Relaxed structures from a DFT study of the gas-phase oxidative addition CoCp(CO) + CH3OH → CoH(CH3O)Cp(CO)

They can include metastable forms and fragments. Learned potentials proposed many of the starting structures.

A free molecule (7 C, 1 Co, 9 H and 2 O atoms, singlet), relaxed in ωB97X-D3(BJ):
19
pbc="F F F"
Co 0.304 -0.148 -0.353
C -1.833 1.403 -1.256
H -1.247 1.994 -1.991
H -1.826 1.975 -0.303
H -2.881 1.377 -1.615
O -1.379 0.091 -1.113
C 1.743 -0.94 0.927
H 2.746 -1.24 0.626
C 1.359 0.354 1.371
H 2.01 1.224 1.443
C -0.043 0.33 1.631
H -0.654 1.173 1.948
C -0.505 -1.007 1.407
H -1.545 -1.328 1.454
C 0.582 -1.791 0.975
H 0.546 -2.842 0.691
C 0.797 -0.721 -1.956
O 1.072 -1.027 -3.013
H 0.753 1.122 -0.873

The reactants' complex (7 C, 1 Co, 9 H and 2 O atoms, triplet), relaxed in ωB97X-D3(BJ):
19
pbc="F F F"
Co 0.39 0.372 0.37
C 0.106 -0.82 2.275
H 0.193 -0.396 3.276
C -1.09 -0.919 1.508
H -2.082 -0.596 1.823
C -0.766 -1.528 0.265
H -1.475 -1.767 -0.53
C 0.634 -1.801 0.255
H 1.19 -2.314 -0.532
C 1.174 -1.346 1.498
H 2.215 -1.428 1.813
C 0.075 2.066 0.935
O -0.198 3.062 1.43
C -0.225 1.56 -2.48
H -0.055 2.553 -2.043
H -0.011 1.601 -3.56
H -1.278 1.277 -2.317
O 0.664 0.658 -1.817
H 0.537 -0.232 -2.168
